Relaxed structures: F-43m CdS(110) on Fm-3m NaBr(110)

1 cell of CdS(110) on 1 of NaBr(110), with [1-10] along [1-10]; the film is strained by +0.5% and +0.5% in the plane and −0.5% along its normal. The learned potential PET-MAD placed the film on the substrate, for up to three pairs of terminations. DFT then relaxed up to 6 Å on each side of the interface, with the rest of the substrate held and the rest of the film rigid, and the same atoms of each slab alone.

The interface (9 Br, 11 Cd, 9 Na and 11 S atoms), relaxed in r2SCAN+rVV10:
40
Lattice="4.165 0 0 0 5.8901 0 0 0 53.76" pbc="T T F"
Br 0.007 2.943 7.069
Na 4.161 0 7.298
Na 2.09 2.946 9.101
Br 2.081 5.889 9.23
Br 0.001 2.944 11.262
Na 4.162 5.889 11.313
Br 2.083 0 13.366
Na 2.083 2.945 13.366
Na 0 0 15.448
Br 0 2.945 15.448
Br 2.083 0 17.531
Na 2.083 2.945 17.531
Br 0.002 2.943 19.614
Na 0.001 5.887 19.607
Na 2.086 2.931 21.702
Br 2.084 5.886 21.678
Br 0.008 2.997 23.738
Na 4.165 5.84 23.747
S 2.105 0.463 25.869
Cd 0.023 1.871 26.265
Cd 2.111 4.981 27.962
S 0.029 3.525 28.106
S 2.115 0.539 30.078
Cd 0.033 1.986 30.135
S 0.035 3.507 32.154
Cd 2.118 4.964 32.155
S 2.118 0.562 34.216
Cd 0.036 2.018 34.218
S 0.035 3.507 36.278
Cd 2.118 4.964 36.28
S 2.118 0.562 38.341
Cd 0.036 2.018 38.342
S 0.035 3.507 40.403
Cd 2.118 4.964 40.404
Cd 0.037 1.976 42.406
S 2.119 0.519 42.494
S 0.038 3.486 44.463
Cd 2.121 4.935 44.626
Cd 0.039 1.579 46.066
S 2.122 0.437 46.707

The strained slab of F-43m CdS(110) alone (11 Cd and 11 S atoms), relaxed in r2SCAN+rVV10:
22
Lattice="4.165 0 0 0 5.8901 0 0 0 34.56" pbc="T T F"
S 2.125 0.434 6.852
Cd 0.042 1.574 7.493
Cd 2.124 4.926 8.935
S 0.04 3.476 9.096
S 2.122 0.509 11.067
Cd 0.039 1.965 11.152
S 0.038 3.497 13.155
Cd 2.122 4.954 13.156
S 2.121 0.552 15.217
Cd 0.039 2.009 15.218
S 0.038 3.497 17.279
Cd 2.122 4.954 17.281
S 2.121 0.552 19.341
Cd 0.039 2.009 19.343
S 0.038 3.497 21.404
Cd 2.122 4.954 21.405
Cd 0.04 1.967 23.407
S 2.122 0.51 23.495
S 0.041 3.477 25.464
Cd 2.124 4.926 25.626
Cd 0.042 1.57 27.066
S 2.125 0.427 27.707
